Relaxed structures from a DFT study of an O vacancy holding one H in amorphous Ga-Zn oxide (Ga:Zn = 1:1)

They can include metastable forms and reference structures, such as a clean host or a free molecule. Learned potentials proposed many of the starting structures, and made any amorphous part.

A periodic cell (Ga36HO89Zn36, charge +1), relaxed in HSE06:
162
Lattice="12.6413 0 0 0 12.6413 0 0 0 12.6413" pbc="T T T"
O 11.271 1.42 0.08
O 7.972 11.801 0.187
Ga 10.384 2.979 0.279
O 4.107 2.886 0.488
O 5.731 9.435 0.521
O 11.545 4.428 0.58
Zn 12.22 0.106 1.149
O 6.611 4.426 1.138
O 9.019 5.821 1.064
O 2.632 7.705 1.099
Ga 11.836 9.179 1.113
Ga 4.317 10.527 1.079
Zn 7.554 0.75 1.249
Zn 9.319 7.774 1.246
Zn 2.529 1.212 1.273
O 11.047 10.951 1.348
Ga 5.489 3.01 1.641
Zn 6.448 7.859 1.643
Zn 7.24 10.657 1.62
O 1.329 12.264 1.627
O 9.166 2.804 1.683
O 11.218 7.527 1.848
Ga 11.144 5.687 1.923
O 8.063 8.925 2.059
O 5.508 11.578 2.08
Ga 8.258 4.443 2.154
O 1.623 2.627 2.38
O 6.677 1.885 2.532
O 0.423 9.355 2.585
O 3.316 10.168 2.64
Zn 3.52 8.114 2.722
Ga 1.578 10.82 2.672
O 0.168 5.604 2.826
O 8.432 11.976 2.773
Ga 10.232 11.604 2.917
O 11.316 0.479 3.006
O 3.671 0.931 2.953
Zn 10.226 2.08 3.097
Ga 0.71 3.937 3.229
O 10.011 4.882 3.176
O 5.364 7.651 3.164
O 4.558 3.527 3.302
Zn 0.575 7.474 3.35
Ga 4.7 12.248 3.586
Ga 2.985 2.494 3.674
O 7.301 4.825 3.7
Zn 8.847 9.05 3.861
O 11.874 3.061 4.073
O 10.408 10.224 4.052
O 2.462 7.283 4.166
Ga 7.162 1.744 4.254
O 0.998 11.323 4.419
Zn 7.57 11.421 4.446
Zn 12.539 1.077 4.473
O 8.969 1.69 4.521
O 2.107 4.085 4.533
Ga 5.739 4.264 4.527
O 9.5 7.394 4.484
O 7.12 9.609 4.647
Zn 12.216 9.965 4.608
O 6.192 0.166 4.714
Ga 10.789 4.409 4.77
Ga 6.023 8.171 4.798
Ga 2.996 5.646 4.909
Zn 8.394 5.87 4.868
O 1.875 1.426 5.05
O 12.478 8.11 5.157
O 3.905 11.768 5.289
O 4.745 5.512 5.407
O 6.458 2.858 5.505
Ga 2.111 12.232 5.571
O 11.576 5.717 5.778
Ga 10.745 7.639 5.753
O 7.051 6.976 5.859
O 8.789 11.775 5.865
O 11.438 0.607 6.002
Ga 9.644 0.757 5.956
O 9.345 4.362 5.966
Zn 2.676 8.207 5.998
O 4.688 8.38 6.073
Zn 5.33 0.282 6.404
O 2.269 6.263 6.531
Zn 0.414 6.652 6.539
Zn 1.951 2.641 6.595
Zn 4.359 10.205 6.638
O 10.706 9.43 6.753
Zn 7.84 3.215 6.99
O 2.46 9.85 6.977
Zn 5.371 6.499 7.088
Ga 9.185 10.487 7.06
O 9.782 6.924 7.268
O 1.397 12.429 7.25
O 8.88 1.606 7.392
O 3.337 3.632 7.365
Ga 8.058 7.51 7.38
Ga 10.316 5.117 7.478
Zn 12.426 0.899 7.622
O 0.393 2.719 7.666
O 7.912 9.294 7.682
O 4.568 0.983 7.898
Ga 2.772 5.199 8.024
O 5.417 11.042 7.987
O 6.343 3.835 8.086
O 0.102 7.612 8.136
Ga 11.7 9.064 8.284
Ga 1.713 10.919 8.281
Zn 4.745 2.841 8.501
O 6.877 6.712 8.508
O 9.383 11.547 8.541
Ga 12.401 4.192 8.556
O 8.917 4.467 8.648
O 4.108 6.29 8.591
Ga 9.22 0.686 8.928
Zn 6.416 9.662 8.923
O 1.272 5.178 9.04
O 0.133 10.386 8.973
Ga 7.196 5.029 9.129
Ga 4.54 12.252 9.116
O 11.109 1.171 9.259
H 11.241 2.115 9.459
O 2.872 11.556 9.596
O 10.59 8.834 9.723
Zn 0.896 7.007 9.779
Zn 9.322 10.274 10.023
Zn 10.075 4.547 10.18
Ga 4.07 7.16 10.203
O 5.311 8.504 10.182
O 8.161 1.047 10.31
O 4.326 2.768 10.387
O 11.842 3.738 10.356
O 7.454 10.054 10.628
O 2.402 7.72 10.718
O 5.341 12.588 10.696
O 9.485 6.356 10.807
O 7.025 4.727 10.947
Zn 12.283 10.508 10.894
O 10.539 11.437 11.046
Zn 11.557 0.474 11.077
Ga 10.736 7.668 11.133
Zn 7.163 12.182 11.114
O 12.227 6.571 11.198
Zn 7.603 2.664 11.277
Ga 2.373 11.941 11.406
O 0.588 12.173 11.362
Zn 3.275 3.839 11.529
O 4.162 5.824 11.542
Ga 6.452 8.773 11.58
Ga 4.764 1.527 11.698
O 9.208 3.689 11.72
Ga 12.582 4.811 11.693
Ga 8.322 5.654 11.997
O 1.673 4.66 12.136
O 3.163 0.713 12.189
O 0.172 9.227 12.218
Zn 2.06 8.897 12.294
Zn 5.74 5.37 12.372
O 6.968 7.151 12.435
O 3.115 10.531 12.361
O 6.452 1.739 12.516
O 10.116 8.828 12.465
Zn 2.515 6.27 12.617
Zn 9.651 10.879 12.625

A periodic cell (Ga36HO89Zn36, charge +1), relaxed in r2SCAN:
162
Lattice="12.6413 0 0 0 12.6413 0 0 0 12.6413" pbc="T T T"
Zn 9.726 11.266 0.032
O 11.311 1.385 0.146
O 7.984 12.015 0.195
Ga 10.454 2.933 0.376
O 5.607 9.766 0.367
O 3.868 2.566 0.496
Zn 8.879 7.805 0.514
O 11.48 4.443 0.753
Ga 4.214 10.933 0.839
O 8.921 5.555 1.046
O 6.343 4.402 1.066
Ga 11.535 9.269 1.108
O 2.365 7.604 1.226
Zn 7.663 0.952 1.268
Zn 2.59 1.172 1.296
Zn 12.208 0.249 1.367
O 11.071 11.108 1.454
O 1.323 12.282 1.483
Ga 5.312 2.946 1.586
O 10.821 7.577 1.553
Zn 6.265 8.18 1.583
Zn 7.214 10.832 1.579
O 9.092 2.735 1.657
O 8.01 9.046 1.811
Ga 7.949 4.307 2.045
Ga 10.83 5.809 2.003
O 5.512 11.732 2.057
O 1.409 2.508 2.412
O 0.377 9.308 2.416
O 6.671 2.033 2.547
O 3.321 10.324 2.487
Ga 1.546 10.826 2.523
Zn 0.946 7.372 2.669
Zn 3.514 8.337 2.664
O 12.619 5.716 2.782
O 8.483 12.037 2.84
O 3.561 0.919 3.043
Ga 0.58 4.016 3.039
Zn 10.138 2.08 3.149
O 5.282 7.734 3.095
Ga 10.262 11.606 3.092
O 11.308 0.523 3.205
O 4.41 3.494 3.234
O 9.891 4.995 3.394
Zn 8.84 8.989 3.511
O 7.162 4.804 3.641
Ga 4.634 12.212 3.573
Ga 2.81 2.503 3.725
O 11.771 3.126 4
O 10.474 10.056 4.025
O 2.427 7.399 4.098
Ga 7.056 1.743 4.276
O 1.988 4.207 4.302
O 1.015 11.191 4.305
Ga 5.587 4.258 4.445
Zn 12.369 9.701 4.365
O 9.406 7.504 4.528
O 7.137 9.605 4.463
Zn 7.565 11.416 4.468
Zn 12.552 1.353 4.606
O 8.874 1.804 4.595
O 6.16 0.146 4.736
Zn 8.349 5.907 4.655
Ga 5.98 8.243 4.721
Ga 2.878 5.709 4.796
Ga 10.714 4.359 4.899
O 1.876 1.455 5.161
O 4.626 5.528 5.333
O 12.338 7.985 5.275
O 3.845 11.724 5.269
O 6.277 2.867 5.501
Ga 2.024 12.188 5.47
Ga 10.573 8.122 5.735
O 6.965 6.986 5.76
O 8.908 11.774 5.805
Ga 9.617 0.82 5.982
O 9.106 4.449 6.005
Zn 2.568 8.185 5.977
O 4.638 8.401 6.001
O 11.418 0.888 6.108
Zn 5.225 0.233 6.397
O 11.619 5.074 6.356
O 2.143 6.23 6.466
Zn 0.232 6.547 6.525
Zn 4.298 10.188 6.611
Zn 7.744 3.149 6.814
O 10.706 9.607 6.9
Zn 5.352 6.547 6.962
O 2.428 9.788 7.001
Zn 2.459 2.009 7.106
O 9.765 7.11 7.199
Ga 7.977 7.571 7.241
Ga 9.133 10.58 7.151
O 1.38 12.414 7.188
O 8.772 1.595 7.404
O 3.536 3.607 7.397
Ga 10.09 5.316 7.378
O 7.791 9.351 7.532
Zn 12.312 1.032 7.775
O 4.291 1.067 7.803
O 5.404 11.19 7.841
Ga 2.836 5.187 7.886
O 0.874 2.433 8.107
O 0.02 7.447 8.209
Ga 1.698 10.929 8.251
O 6.691 3.6 8.357
O 4.125 6.384 8.438
O 7.017 6.549 8.398
Ga 11.742 8.998 8.357
Zn 4.902 2.91 8.613
O 9.168 11.561 8.668
Zn 6.419 9.815 8.847
O 9.428 4.63 8.915
Ga 9.214 0.727 8.978
O 0.195 10.319 9.029
Ga 4.49 12.316 9.04
Ga 7.529 4.987 9.148
O 1.624 5.037 9.23
O 10.954 1.415 9.284
O 2.896 11.55 9.566
Ga 1.114 3.298 9.674
Zn 10.523 3.286 9.817
Zn 0.905 6.79 9.783
O 10.608 8.861 9.767
O 5.294 8.572 10.026
Ga 4.098 7.16 10.103
Zn 9.381 10.288 10.201
O 8.119 1.126 10.338
O 4.546 2.75 10.506
O 5.425 12.638 10.536
O 7.413 10.173 10.563
H 2.072 2.525 10.664
O 12.216 3.647 10.655
O 2.41 7.595 10.757
Zn 12.29 10.672 10.9
Zn 11.646 0.691 11
O 7.327 4.748 10.979
O 10.599 11.649 11.014
Zn 7.228 12.179 11.053
Zn 7.471 2.703 11.201
O 0.683 12.336 11.193
O 12.285 6.554 11.274
Ga 10.994 7.917 11.317
O 9.455 6.869 11.371
Ga 2.384 11.81 11.398
O 9.487 3.472 11.543
O 4.321 5.818 11.45
Ga 6.317 8.959 11.506
Zn 3.291 3.781 11.577
Ga 4.822 1.376 11.74
Ga 8.954 5.243 11.834
Ga 12.633 4.892 11.974
O 12.546 9.147 12.125
Zn 6.031 5.633 12.264
Zn 1.79 8.74 12.275
O 2.854 10.298 12.317
O 1.76 4.71 12.373
O 10.014 9.264 12.406
O 3.647 0.043 12.517
Zn 2.742 6.327 12.523
O 6.821 7.439 12.48
O 6.419 1.835 12.586

A periodic cell (Ga36HO89Zn36, charge +1), relaxed in HSE06:
162
Lattice="12.6413 0 0 0 12.6413 0 0 0 12.6413" pbc="T T T"
Zn 9.726 11.259 0.038
O 11.322 1.402 0.151
O 7.983 12.012 0.201
Ga 10.45 2.94 0.377
O 5.606 9.768 0.366
O 3.874 2.555 0.505
Zn 8.889 7.806 0.517
O 11.469 4.454 0.737
Ga 4.204 10.921 0.844
O 8.92 5.55 1.043
O 6.338 4.398 1.06
Ga 11.54 9.269 1.105
O 2.365 7.59 1.212
Zn 7.642 0.95 1.262
Zn 2.595 1.157 1.306
Zn 12.203 0.25 1.374
O 10.834 7.572 1.543
O 11.069 11.104 1.459
O 1.318 12.279 1.5
Ga 5.303 2.957 1.595
Zn 6.277 8.19 1.581
Zn 7.208 10.831 1.583
O 9.097 2.748 1.664
O 8.018 9.048 1.816
Ga 7.94 4.309 2.03
Ga 10.841 5.81 1.999
O 5.494 11.712 2.072
O 1.414 2.518 2.417
O 0.372 9.305 2.418
O 6.659 2.03 2.545
O 3.302 10.296 2.462
Ga 1.543 10.817 2.526
Zn 0.957 7.364 2.651
Zn 3.513 8.318 2.656
O 12.629 5.705 2.765
O 8.483 12.029 2.844
O 3.567 0.929 3.053
Ga 0.584 4.015 3.052
O 5.287 7.74 3.09
Ga 10.26 11.609 3.088
O 11.299 0.525 3.206
Zn 10.131 2.083 3.161
O 4.412 3.497 3.24
O 9.912 5.02 3.403
Zn 8.833 9.007 3.527
O 7.166 4.81 3.626
Ga 4.651 12.239 3.584
Ga 2.807 2.507 3.724
O 11.77 3.135 4.006
O 10.471 10.073 4.033
O 2.429 7.386 4.093
Ga 7.055 1.754 4.273
O 1.995 4.207 4.304
O 1.028 11.18 4.308
Ga 5.595 4.269 4.437
Zn 12.362 9.699 4.362
O 9.393 7.522 4.544
O 7.118 9.621 4.455
Zn 7.57 11.427 4.479
Zn 12.542 1.359 4.616
O 8.868 1.791 4.599
Zn 8.355 5.908 4.648
O 6.161 0.161 4.742
Ga 5.979 8.248 4.713
Ga 2.88 5.708 4.798
Ga 10.723 4.374 4.901
O 1.876 1.451 5.158
O 4.625 5.525 5.327
O 12.33 7.988 5.287
O 3.848 11.727 5.263
O 6.296 2.889 5.489
Ga 2.028 12.189 5.464
Ga 10.571 8.117 5.743
O 6.963 6.996 5.75
O 8.904 11.773 5.823
Ga 9.612 0.815 5.987
O 9.114 4.45 5.999
Zn 2.583 8.178 5.978
O 4.643 8.407 5.993
O 11.408 0.892 6.113
Zn 5.228 0.204 6.412
O 11.616 5.078 6.363
O 2.145 6.227 6.464
Zn 0.233 6.548 6.535
Zn 4.29 10.187 6.61
Zn 7.747 3.143 6.823
O 10.697 9.596 6.91
Zn 5.351 6.55 6.955
O 2.432 9.781 7.007
Zn 2.46 2.019 7.104
O 9.757 7.104 7.197
Ga 7.974 7.571 7.23
Ga 9.134 10.575 7.158
O 1.38 12.401 7.177
O 8.773 1.586 7.409
O 3.537 3.613 7.412
Ga 10.084 5.316 7.373
O 7.793 9.346 7.535
Zn 12.31 1.03 7.776
O 4.293 1.065 7.804
O 5.394 11.191 7.846
Ga 2.842 5.194 7.887
O 0.874 2.429 8.104
O 0.021 7.454 8.212
Ga 1.699 10.928 8.245
O 6.694 3.597 8.367
O 4.121 6.398 8.434
O 7.021 6.536 8.376
Ga 11.744 8.999 8.359
Zn 4.903 2.906 8.623
O 9.176 11.556 8.668
O 9.424 4.623 8.902
Zn 6.423 9.818 8.853
Ga 9.218 0.717 8.979
O 0.197 10.321 9.019
Ga 4.483 12.322 9.043
Ga 7.532 4.987 9.145
O 1.624 5.039 9.218
O 10.95 1.41 9.292
O 2.892 11.557 9.56
Ga 1.103 3.311 9.66
Zn 10.519 3.284 9.819
Zn 0.907 6.791 9.783
O 10.624 8.864 9.778
O 5.301 8.57 10.032
Ga 4.102 7.165 10.101
Zn 9.384 10.281 10.202
O 8.117 1.121 10.326
O 4.513 2.728 10.509
O 5.417 12.636 10.537
O 12.21 3.671 10.636
O 7.413 10.174 10.568
H 2.043 2.517 10.655
O 2.417 7.594 10.755
Zn 12.285 10.668 10.892
Zn 11.648 0.681 11.012
O 7.339 4.754 10.973
O 10.594 11.646 11.022
Zn 7.222 12.184 11.059
Zn 7.482 2.699 11.198
O 0.686 12.325 11.194
O 12.295 6.562 11.28
Ga 11.002 7.916 11.324
O 4.332 5.832 11.444
O 9.474 6.861 11.377
Ga 2.387 11.809 11.392
O 9.485 3.473 11.547
Ga 6.318 8.963 11.509
Zn 3.269 3.754 11.591
Ga 4.82 1.371 11.744
Ga 8.957 5.244 11.836
Ga 12.63 4.896 11.967
O 12.549 9.15 12.128
Zn 6.039 5.64 12.254
Zn 1.796 8.742 12.275
O 2.862 10.3 12.301
O 1.752 4.708 12.366
O 10.023 9.26 12.409
O 3.644 0.038 12.515
Zn 2.741 6.32 12.498
O 6.827 7.446 12.478
O 6.42 1.834 12.572
